Relaxed structures: P63/mmc MgMoN2(0001) on Pnnm OsP2(001)

4 cells of MgMoN2(0001) on 1 of OsP2(001), with [1-100] along [100]; the film is strained by +1.4% and +1.1% in the plane and −0.4% along its normal. The learned potential PET-MAD placed the film on the substrate, for up to three pairs of terminations. DFT then relaxed up to 6 Å on each side of the interface, with the rest of the substrate held and the rest of the film rigid, and the same atoms of each slab alone.

The interface (20 Mg, 20 Mo, 40 N, 16 Os and 32 P atoms), relaxed in r2SCAN+rVV10:
128
Lattice="5.088 0 0 0 5.8946 0 0 0 64" pbc="T T F"
P 3.321 0.791 7.739
P 1.764 5.108 7.736
Os 2.544 2.951 7.756
Os 0.005 0 9.118
P 0.844 2.211 9.053
P 4.247 3.684 9.052
P 3.366 0.753 10.569
Os 2.544 2.948 10.585
P 1.725 5.144 10.568
Os 0.001 0 12.001
P 0.832 2.211 12.018
P 4.258 3.682 12.017
P 3.372 0.748 13.468
Os 2.544 2.947 13.468
P 1.716 5.146 13.468
Os 0 0 14.933
P 0.828 2.199 14.933
P 4.26 3.696 14.933
P 3.372 0.748 16.399
Os 2.544 2.947 16.399
P 1.716 5.146 16.399
Os 0 0 17.864
P 0.828 2.199 17.864
P 4.26 3.696 17.864
P 3.372 0.748 19.33
Os 2.544 2.947 19.33
P 1.716 5.146 19.33
Os 0 0 20.796
P 0.828 2.199 20.796
P 4.26 3.696 20.796
P 3.372 0.748 22.261
Os 2.544 2.947 22.261
P 1.716 5.146 22.261
Os 0 0 23.727
P 0.828 2.199 23.727
P 4.26 3.696 23.727
P 3.359 0.751 25.183
Os 2.535 2.957 25.194
P 1.705 5.149 25.195
P 0.807 2.202 26.633
P 4.232 3.694 26.696
Os 5.056 5.887 26.658
P 3.348 0.749 28.121
Os 2.475 2.938 28.108
P 1.652 5.18 28.189
P 0.685 2.163 29.362
Os 5.024 0.105 29.577
P 4.398 3.831 30.093
Mg 1.904 3.927 30.562
Mg 2.601 0.866 30.683
N 4.421 0.698 31.822
N 1.829 2.302 31.936
N 4.351 3.724 31.853
N 1.881 5.262 31.979
Mo 3.544 2.245 33.124
Mo 0.99 0.805 33.156
Mo 1.005 3.749 33.178
Mo 3.551 5.209 33.159
N 4.389 0.79 34.42
N 1.85 2.269 34.45
N 4.388 3.724 34.42
N 1.843 5.22 34.464
Mg 2.687 0.793 35.766
Mg 0.145 2.263 35.764
Mg 2.691 3.738 35.766
Mg 0.146 5.212 35.768
N 0.993 0.791 37.101
N 3.537 2.264 37.101
N 0.993 3.738 37.101
N 3.537 5.212 37.101
Mo 4.384 0.79 38.39
Mo 1.84 2.264 38.39
Mo 4.384 3.737 38.39
Mo 1.84 5.211 38.39
N 0.993 0.789 39.678
N 3.537 2.262 39.678
N 0.993 3.736 39.678
N 3.537 5.21 39.678
Mg 2.69 0.79 41.006
Mg 0.146 2.264 41.006
Mg 2.69 3.737 41.006
Mg 0.146 5.211 41.006
N 4.387 0.791 42.336
N 1.843 2.264 42.336
N 4.387 3.738 42.336
N 1.843 5.212 42.336
Mo 0.997 0.789 43.623
Mo 3.541 2.263 43.623
Mo 0.997 3.736 43.623
Mo 3.541 5.21 43.623
N 4.388 0.789 44.911
N 1.844 2.263 44.911
N 4.388 3.737 44.911
N 1.844 5.21 44.911
Mg 2.691 0.79 46.242
Mg 0.147 2.264 46.242
Mg 2.691 3.737 46.242
Mg 0.147 5.211 46.242
N 0.993 0.791 47.57
N 3.537 2.264 47.57
N 0.993 3.738 47.57
N 3.537 5.212 47.57
Mo 4.384 0.79 48.858
Mo 1.84 2.264 48.858
Mo 4.384 3.737 48.858
Mo 1.84 5.211 48.858
N 0.993 0.789 50.146
N 3.537 2.262 50.146
N 0.993 3.736 50.146
N 3.537 5.21 50.146
Mg 2.696 0.791 51.478
Mg 0.142 2.264 51.483
Mg 2.696 3.738 51.478
Mg 0.142 5.212 51.483
N 4.375 0.789 52.813
N 1.859 2.263 52.769
N 4.375 3.736 52.813
N 1.859 5.21 52.769
Mo 1.014 0.785 54.044
Mo 1.014 3.732 54.044
Mo 3.525 2.26 54.113
Mo 3.525 5.207 54.113
N 1.832 2.261 55.277
N 1.832 5.208 55.277
N 4.411 0.787 55.351
N 4.411 3.734 55.351
Mg 0.191 2.263 56.506
Mg 0.191 5.21 56.506

The strained slab of P63/mmc MgMoN2(0001) alone (20 Mg, 20 Mo and 40 N atoms), relaxed in r2SCAN+rVV10:
80
Lattice="5.088 0 0 0 5.8946 0 0 0 40.32" pbc="T T F"
Mg 2.428 0.807 7.298
Mg 2.428 3.754 7.298
N 1.58 2.28 8.415
N 1.58 5.228 8.415
N 4.059 0.807 8.495
N 4.059 3.754 8.495
Mo 0.676 0.807 9.645
Mo 0.676 3.754 9.645
Mo 3.255 2.28 9.721
Mo 3.255 5.228 9.721
N 4.106 0.807 10.992
N 1.528 2.28 10.953
N 4.106 3.754 10.992
N 1.528 5.228 10.953
Mg 2.386 0.807 12.293
Mg 4.943 2.28 12.301
Mg 2.386 3.754 12.293
Mg 4.943 5.228 12.301
N 0.697 0.807 13.638
N 3.241 2.28 13.638
N 0.697 3.754 13.638
N 3.241 5.228 13.638
Mo 4.088 0.806 14.926
Mo 1.544 2.28 14.926
Mo 4.088 3.753 14.926
Mo 1.544 5.227 14.926
N 0.697 0.805 16.214
N 3.241 2.278 16.214
N 0.697 3.752 16.214
N 3.241 5.226 16.214
Mg 2.393 0.806 17.542
Mg 4.937 2.279 17.542
Mg 2.393 3.753 17.542
Mg 4.937 5.227 17.542
N 4.091 0.806 18.872
N 1.547 2.28 18.872
N 4.091 3.754 18.872
N 1.547 5.227 18.872
Mo 0.701 0.805 20.159
Mo 3.245 2.279 20.159
Mo 0.701 3.752 20.159
Mo 3.245 5.226 20.159
N 4.092 0.805 21.447
N 1.548 2.279 21.447
N 4.092 3.753 21.447
N 1.548 5.226 21.447
Mg 2.394 0.806 22.778
Mg 4.939 2.28 22.778
Mg 2.394 3.753 22.778
Mg 4.939 5.227 22.778
N 0.697 0.807 24.106
N 3.241 2.28 24.106
N 0.697 3.754 24.106
N 3.241 5.228 24.106
Mo 4.088 0.806 25.394
Mo 1.544 2.28 25.394
Mo 4.088 3.753 25.394
Mo 1.544 5.227 25.394
N 0.697 0.805 26.682
N 3.241 2.278 26.682
N 0.697 3.752 26.682
N 3.241 5.226 26.682
Mg 2.399 0.807 28.014
Mg 4.934 2.28 28.019
Mg 2.399 3.754 28.014
Mg 4.934 5.228 28.019
N 4.078 0.805 29.349
N 1.562 2.279 29.305
N 4.078 3.752 29.349
N 1.562 5.226 29.305
Mo 0.718 0.801 30.58
Mo 3.229 2.276 30.65
Mo 0.718 3.748 30.58
Mo 3.229 5.223 30.65
N 1.536 2.276 31.813
N 1.536 5.224 31.813
N 4.115 0.803 31.887
N 4.115 3.75 31.887
Mg 4.982 2.278 33.042
Mg 4.982 5.226 33.042
